Relaxed surfaces of BaO (P63/mmc)

Miller indices refer to the conventional cell with roughly a = 3.9 Å, c = 6.5 Å. A slab's termination, or an adsorbate's site, needn't be the most stable one. Unless it was free, the lattice is the bulk crystal's, which may come from another functional.

A (11-24) slab (18 Ba and 18 O atoms), relaxed in r2SCAN+rVV10:
36
Lattice="6.521 0 0 0 10.0056 0 0 0 25.7172" pbc="T T F"
Ba 0.915 2.022 7.957
Ba 5.606 7.024 7.957
O 0.089 4.354 8.147
O 6.432 9.357 8.147
Ba 4.329 0.411 9.166
O 2.997 2.735 9.188
Ba 2.192 5.414 9.166
O 3.523 7.738 9.188
O 6.438 1.579 10.329
Ba 5.353 4.006 10.324
O 0.083 6.582 10.329
Ba 1.168 9.009 10.324
O 3.357 0.072 11.592
Ba 2.13 2.585 11.645
O 3.164 5.075 11.592
Ba 4.391 7.588 11.645
Ba 5.438 1.174 12.859
O 0 3.675 12.859
Ba 1.083 6.177 12.859
O 0 8.678 12.859
O 3.357 2.276 14.125
Ba 4.391 4.766 14.073
O 3.164 7.279 14.125
Ba 2.13 9.769 14.073
O 6.438 0.769 15.388
Ba 1.168 3.344 15.393
O 0.083 5.772 15.388
Ba 5.353 8.347 15.393
O 3.523 4.616 16.529
O 2.997 9.619 16.529
Ba 4.329 1.937 16.551
Ba 2.192 6.94 16.551
O 6.432 2.997 17.57
O 0.089 8 17.57
Ba 0.915 0.326 17.76
Ba 5.606 5.329 17.76

A (10-10) slab (10 Ba and 10 O atoms), relaxed in r2SCAN+rVV10:
20
Lattice="3.7649 0 0 0 6.589 0 0 0 31.0156" pbc="T T F"
Ba 0 4.942 8.087
O 1.882 3.428 9.039
O 1.882 6.455 9.039
Ba 0 1.647 9.933
Ba 1.882 4.942 11.267
O 0 0.015 12.239
O 0 3.279 12.239
Ba 1.882 1.647 13.298
Ba 0 4.942 14.449
O 1.882 0 15.508
O 1.882 3.295 15.508
Ba 0 1.647 16.566
Ba 1.882 4.942 17.717
O 0 3.31 18.777
O 0 6.574 18.777
Ba 1.882 1.647 19.748
Ba 0 4.942 21.083
O 1.882 0.134 21.976
O 1.882 3.161 21.976
Ba 0 1.647 22.929

A (10-12) slab (14 Ba and 14 O atoms), relaxed in r2SCAN+rVV10:
28
Lattice="3.7649 0 0 0 9.2703 0 0 0 30.4772" pbc="T T F"
Ba 1.882 0.418 8.051
O 0 2.072 8.334
Ba 1.882 4.394 8.626
O 1.882 6.905 8.563
Ba 0 7.353 10.182
O 0 4.635 10.482
O 1.882 0.171 10.567
Ba 0 2.01 11.011
Ba 1.882 5.098 12.536
O 0 6.975 12.94
O 1.882 2.398 12.964
Ba 1.882 8.965 13.292
Ba 0 2.799 14.855
O 0 0.096 15.239
O 1.882 4.731 15.239
Ba 0 6.663 15.622
Ba 1.882 0.498 17.186
O 0 2.488 17.537
O 1.882 7.064 17.513
Ba 1.882 4.365 17.941
Ba 0 7.453 19.466
O 1.882 0.022 19.911
O 0 4.827 19.995
Ba 0 2.109 20.296
O 1.882 2.558 21.914
Ba 1.882 5.069 21.851
O 0 7.391 22.143
Ba 1.882 9.045 22.426

A (20-23) slab (32 Ba and 32 O atoms), relaxed in r2SCAN+rVV10:
64
Lattice="7.5298 0 0 1.8824 16.4115 0 0 0 26.2724" pbc="T T F"
O 1.877 16.096 8.405
Ba 5.645 13.38 8.641
Ba 5.652 9.598 8.695
Ba 1.883 9.805 8.683
O 3.898 11.422 8.718
O 7.4 11.429 8.716
Ba 1.881 13.778 8.78
O 1.884 7.349 9.495
Ba 1.822 0.943 9.56
Ba 5.703 0.929 9.565
O 5.65 7.213 9.622
O 3.749 2.813 9.789
Ba 5.645 4.742 9.926
Ba 1.885 4.803 9.908
O 7.534 2.687 9.962
O 7.37 14.288 10.345
O 3.921 14.279 10.351
Ba 7.557 7.846 11.205
Ba 3.741 7.857 11.198
O 1.88 9.947 11.217
O 5.653 9.837 11.315
Ba 3.785 11.776 11.397
Ba 7.51 11.778 11.396
O 3.723 5.277 11.837
O 7.574 5.264 11.877
O 1.882 0.688 12.237
O 5.646 0.693 12.228
Ba 1.881 15.222 12.217
Ba 5.646 15.151 12.2
Ba 3.753 2.699 12.475
Ba 7.538 2.705 12.566
O 1.882 12.602 13.064
O 5.648 12.448 13.208
Ba 5.639 5.934 13.706
Ba 1.894 5.939 13.797
O 3.765 7.95 14.035
O 7.531 7.945 14.044
Ba 5.648 9.828 14.055
Ba 1.883 9.899 14.072
O 1.924 3.362 14.436
O 5.603 3.374 14.395
Ba 3.744 13.274 14.875
Ba 7.55 13.272 14.877
O 1.877 15.213 14.957
Ba 1.906 0.781 15.075
Ba 5.62 0.792 15.068
O 5.65 15.103 15.055
O 3.609 10.771 15.922
O 7.69 10.762 15.927
Ba 7.532 3.896 16.346
O 5.643 5.952 16.31
Ba 3.762 3.835 16.365
O 1.898 5.825 16.483
O 7.527 1.426 16.65
Ba 3.825 7.695 16.712
Ba 7.475 7.709 16.708
O 3.763 1.29 16.778
Ba 5.649 11.272 17.492
Ba 1.885 11.67 17.631
O 3.632 13.628 17.554
O 7.659 13.62 17.557
Ba 5.647 15.245 17.59
Ba 1.878 15.452 17.577
O 5.653 8.954 17.867
